Relaxed point defects in Lu2SeS2 (C2/c)

Each is one defect in a periodic cell, named by the atoms that it adds and removes. Nearby atoms may have rearranged, and its site needn't be the most stable one. Unless it was free, the lattice is the bulk crystal's, which may come from another functional.

Cl in place of one S atom (ClLu40S39Se20, charge +1), relaxed in r2SCAN+rVV10:
100
Lattice="-2.3877 -3.3895 12.2574 0 -13.5581 0 13.5205 3.3895 6.1371" pbc="T T T"
Cl 0.795 -12.944 1.543
S 3.083 -9.519 1.526
S 0.733 -6.122 1.543
S 3.076 -2.734 1.515
Lu 2.787 -5.029 2.796
Lu 2.903 -11.754 2.871
Lu 4.845 -8.494 3.342
Lu 4.842 -1.764 3.346
S 1.006 -10.856 4.568
Se 8.687 -10.591 4.611
S 6.905 -7.438 4.593
Se 2.778 -7.211 4.598
S 1.007 -4.051 4.586
S 4.547 -4.052 4.617
Se 8.663 -3.81 4.598
S 6.89 -0.649 4.58
Se 2.774 -0.422 4.577
S 4.561 -10.785 4.655
Lu 0.731 -8.545 5.846
Lu 12.425 -8.485 5.779
Lu 6.635 -11.921 5.864
Lu 6.616 -5.138 5.857
Lu 0.736 -1.758 5.855
Lu 12.476 -1.777 5.858
Lu 2.765 -11.828 6.436
Lu 8.643 -8.425 6.423
Lu 2.768 -5.039 6.412
Lu 8.641 -1.641 6.408
S 4.839 -12.91 7.641
S -1.054 -9.536 7.632
S 10.775 -9.518 7.634
S 4.836 -6.124 7.648
S -1.057 -2.721 7.64
Se 0.705 -13.139 7.667
Se 6.605 -9.744 7.675
S 2.496 -9.518 7.667
Se 0.705 -6.365 7.653
Se 12.517 -6.398 7.681
S 8.38 -6.125 7.682
Se 6.597 -2.964 7.667
S 2.488 -2.739 7.678
S 10.71 -2.731 7.654
Se 12.491 0.427 7.663
S 8.375 0.652 7.685
Lu -1.347 -11.819 8.923
Lu 10.432 -11.813 8.92
Lu 4.551 -8.411 8.921
Lu -1.338 -5.014 8.88
Lu 10.431 -5.018 8.916
Lu 4.547 -1.642 8.922
Lu 6.586 -11.927 9.48
Lu 0.716 -8.556 9.451
Lu 6.593 -5.143 9.477
Lu 0.71 -1.765 9.471
Lu 12.475 -1.761 9.482
Lu 12.381 -8.486 9.552
S 2.759 -14.218 10.711
S 0.415 -10.838 10.741
S 8.653 -10.819 10.704
S 12.204 -10.823 10.731
Se 4.534 -10.599 10.729
S 2.751 -7.439 10.705
Se -1.387 -7.249 10.667
Se 10.374 -7.195 10.742
S 0.404 -4.064 10.747
S 12.194 -4.062 10.74
S 8.657 -4.04 10.711
Se 4.539 -3.821 10.733
Se 10.429 -0.425 10.734
Se -1.34 -14.011 10.756
S 6.293 -7.433 10.751
S 6.297 -0.657 10.752
Lu 2.486 -11.925 11.981
Lu 8.333 -8.544 11.999
Lu 2.488 -5.145 11.98
Lu 8.364 -1.742 11.983
Lu -1.36 -5.176 12.443
Lu -1.358 -11.803 12.539
Lu 10.399 -11.799 12.535
Lu 4.504 -8.417 12.535
Lu 10.409 -5.011 12.549
Lu 4.515 -1.642 12.539
Se 8.356 -13.122 13.801
S 4.227 -12.908 13.819
Se 2.446 -9.738 13.782
S 6.563 -9.51 13.784
S 10.113 -9.511 13.815
Se 8.342 -6.338 13.785
S 4.232 -6.122 13.81
Se 2.444 -2.964 13.786
S 6.583 -2.721 13.781
S 10.12 -2.725 13.812
Lu 6.285 -11.812 15.042
Lu 6.291 -5.015 15.048
Lu 8.324 -8.498 15.588
Lu 8.34 -1.753 15.608
S 8.022 -10.793 16.872
S 10.391 -7.458 16.855
S 8.045 -4.043 16.879
S 10.41 -0.65 16.859

Cl in place of one S atom (ClLu20S19Se10, atomic moments summing to 0.5 μB), relaxed in HSE06:
50
Lattice="4.1367 6.7791 -6.127 -11.7715 0 -0.0067 1.749 10.1686 6.1304" pbc="T T T"
Se -2.835 7.216 -4.642
Cl -6.864 7.387 -4.62
S 1.388 7.44 -4.625
Lu 1.05 5.146 -3.342
Lu -4.757 8.594 -3.225
Lu -2.792 5.07 -2.809
Lu -2.754 11.831 -2.815
Lu 3.015 8.479 -2.713
S -8.95 6.126 -1.554
S -6.63 9.479 -1.564
S -0.706 12.91 -1.558
Se -4.876 13.08 -1.569
S -6.617 2.725 -1.546
S -3.12 2.773 -1.535
Se 1.037 2.964 -1.506
S -0.724 6.121 -1.548
Se -4.85 6.356 -1.548
S -3.059 9.562 -1.506
Se 1.01 9.756 -1.497
S 2.798 12.911 -1.503
Lu -1.102 1.682 -0.366
Lu -6.9 5.034 -0.282
Lu -1.052 8.413 -0.256
Lu -6.946 11.748 -0.291
Lu -1.021 15.2 -0.302
Lu -4.843 8.533 0.24
Lu -4.862 15.161 0.195
Lu -4.872 1.751 0.292
Lu 1.061 5.155 0.287
Lu 1.013 11.94 0.292
Se -0.981 3.766 1.527
S -8.67 4.028 1.507
S -5.13 4.058 1.53
Se -6.911 7.213 1.507
S -2.797 7.434 1.542
Se -1.039 10.595 1.538
S -5.173 10.821 1.549
S 3.068 10.832 1.542
Se -6.935 13.973 1.51
S -2.799 14.212 1.507
S 0.728 7.436 1.554
S 0.729 14.233 1.552
Lu -3.065 5.134 2.782
Lu -8.971 8.514 2.75
Lu -3.114 11.909 2.779
Lu -1.044 8.411 3.349
Lu -6.929 11.807 3.344
S -7.244 9.504 4.609
S 1.035 9.518 4.593
Se -3.076 9.757 4.627
